Relaxed crystal structures

Ga2GeS5 (Imm2), relaxed in r2SCAN:
{"group": "Imm2", "cell": {"a": 3.597, "b": 18.127, "c": 5.53}, "sites": [["Ge", "2a", 0, 0, 0], ["Ga", "4d", 0, 0.1941, 0.017], ["S", "4d", 0, 0.0954, 0.2519], ["S", "4d", 0, 0.2996, 0.2559], ["S", "2b", 0, 0.5, 0.2495]]}

Ga2SnS5 (Imm2), relaxed in r2SCAN:
{"group": "Imm2", "cell": {"a": 3.715, "b": 18.654, "c": 5.536}, "sites": [["Sn", "2a", 0, 0, 0], ["Ga", "4d", 0, 0.197, 0.0343], ["S", "4d", 0, 0.1013, 0.2689], ["S", "4d", 0, 0.2981, 0.2796], ["S", "2b", 0, 0.5, 0.2239]]}

Ga2SiS5 (Imm2), relaxed in r2SCAN:
{"group": "Imm2", "cell": {"a": 3.537, "b": 17.895, "c": 5.522}, "sites": [["Si", "2a", 0, 0, 0], ["Ga", "4d", 0, 0.1927, 0.006], ["S", "4d", 0, 0.0925, 0.2406], ["S", "4d", 0, 0.3004, 0.2411], ["S", "2b", 0, 0.5, 0.2639]]}

Ga2GeS5 (C2), relaxed in r2SCAN:
{"group": "C2", "cell": {"a": 11.313, "b": 5.307, "c": 8.019, "beta": 131.33}, "sites": [["Ge", "2a", 0, 0, 0], ["Ga", "4c", 0.4109, 0.0266, 0.2155], ["S", "4c", 0.1944, 0.2745, 0.1002], ["S", "4c", 0.601, 0.2865, 0.3004], ["S", "2b", 0, 0.2812, 0.5]]}

Ga2GeS5 (Cm), relaxed in r2SCAN:
{"group": "Cm", "cell": {"a": 18.948, "b": 3.633, "c": 5.353, "beta": 106.36}, "sites": [["Ga", "2a", 0, 0, 0], ["Ge", "2a", 0.196, 0, 0.1464], ["Ga", "2a", 0.8131, 0, 0.7748], ["S", "2a", 0.103, 0, 0.8178], ["S", "2a", 0.9061, 0, 0.6223], ["S", "2a", 0.3055, 0, 0.0485], ["S", "2a", 0.7003, 0, 0.4311], ["S", "2a", 0.5045, 0, 0.2476]]}
